Relaxed surfaces of AcCo2Ge2 (I4/mmm)

Miller indices refer to the conventional cell with roughly a = 4.2 Å, c = 10.5 Å. A slab's termination, or an adsorbate's site, needn't be the most stable one. Unless it was free, the lattice is the bulk crystal's, which may come from another functional.

A (001) slab with C added as an adsorbate (Ac4CCo8Ge8, net moment 3 μB), relaxed in RPBE with the first 13 atoms held:
21
Lattice="5.8767 0 0 0 6.0401 0 0 0 26.4949" pbc="T T F"
Ac 2.938 3.02 7.041
Ge 2.938 0 8.128
Ge 0 3.02 8.166
Co 1.467 1.495 9.328
Co 4.41 1.495 9.328
Co 1.467 4.545 9.328
Co 4.41 4.545 9.328
Ge 0 0 10.444
Ge 2.938 3.02 10.454
Ac 2.938 0 11.997
Ac 0 3.02 11.998
Ge 0 0 13.54
Ge 2.938 3.02 13.55
Co 1.647 1.332 14.643
Co 4.23 1.331 14.645
Co 1.578 4.638 14.724
Co 4.301 4.637 14.726
C 2.938 0.04 15.184
Ge 0.002 2.958 15.717
Ge 2.942 4.725 16.794
Ac 0.005 6.021 16.971

A (001) slab with CH3 added as an adsorbate (Ac4CCo8Ge8H3, net moment 0.1 μB), relaxed in RPBE with the first 13 atoms held:
24
Lattice="5.8767 0 0 0 6.0401 0 0 0 26.4949" pbc="T T F"
Ac 2.938 3.02 7.041
Ge 2.938 0 8.128
Ge 0 3.02 8.166
Co 1.467 1.495 9.328
Co 4.41 1.495 9.328
Co 1.467 4.545 9.328
Co 4.41 4.545 9.328
Ge 0 0 10.444
Ge 2.938 3.02 10.454
Ac 2.938 0 11.997
Ac 0 3.02 11.998
Ge 0 0 13.54
Ge 2.938 3.02 13.55
Co 1.471 1.52 14.668
Co 4.411 1.523 14.695
Co 1.471 4.52 14.668
Co 4.411 4.517 14.695
Ge 2.919 0 15.841
Ge 0.022 3.02 15.846
Ac 5.848 0 16.952
C 0.221 3.02 18.041
H 0.839 2.172 18.398
H 0.839 3.868 18.398
H 5.137 3.02 18.581
